Relaxed structures: AgYPo2

The Ag and Y atoms of AgYPo2 were arranged in different patterns on the sites that they share. All patterns used one cell of 16 atoms with 8 of these sites, and the atoms and the lattice relaxed.

AgYPo2 (R-3m), relaxed in r2SCAN (VASP):
{"group": "R-3m", "cell": {"a": 4.494, "c": 21.62}, "sites": [["Ag", "3a", 0, 0, 0], ["Po", "6c", 0, 0, 0.2522], ["Y", "3b", 0, 0, 0.5]]}

AgYPo2 (P4/mmm), relaxed in r2SCAN (VASP):
{"group": "P4/mmm", "cell": {"a": 4.449, "c": 6.271}, "sites": [["Ag", "1a", 0, 0, 0], ["Po", "1b", 0, 0, 0.5], ["Po", "1c", 0.5, 0.5, 0], ["Y", "1d", 0.5, 0.5, 0.5]]}

AgYPo2 (P4/mmm), relaxed in PBEsol (VASP):
{"group": "P4/mmm", "cell": {"a": 4.37, "c": 6.191}, "sites": [["Ag", "1a", 0, 0, 0], ["Po", "1b", 0, 0, 0.5], ["Po", "1c", 0.5, 0.5, 0], ["Y", "1d", 0.5, 0.5, 0.5]]}

AgYPo2 (Imma), relaxed in PBEsol (VASP):
{"group": "Imma", "cell": {"a": 8.82, "b": 12.404, "c": 8.693}, "sites": [["Ag", "4a", 0, 0, 0], ["Ag", "4d", 0.25, 0.25, 0.75], ["Po", "4e", 0, 0.25, 0.5059], ["Po", "4e", 0, 0.25, 0.986], ["Po", "8g", 0.25, 0.0034, 0.75], ["Y", "4b", 0, 0, 0.5], ["Y", "4c", 0.25, 0.25, 0.25]]}

AgYPo2 (Fd-3m), relaxed in PBEsol (VASP):
{"group": "Fd-3m", "origin": 2, "cell": {"a": 12.419}, "sites": [["Ag", "16c", 0, 0, 0], ["Po", "32e", 0.0042, 0.0042, 0.2458], ["Y", "16d", 0, 0, 0.5]]}
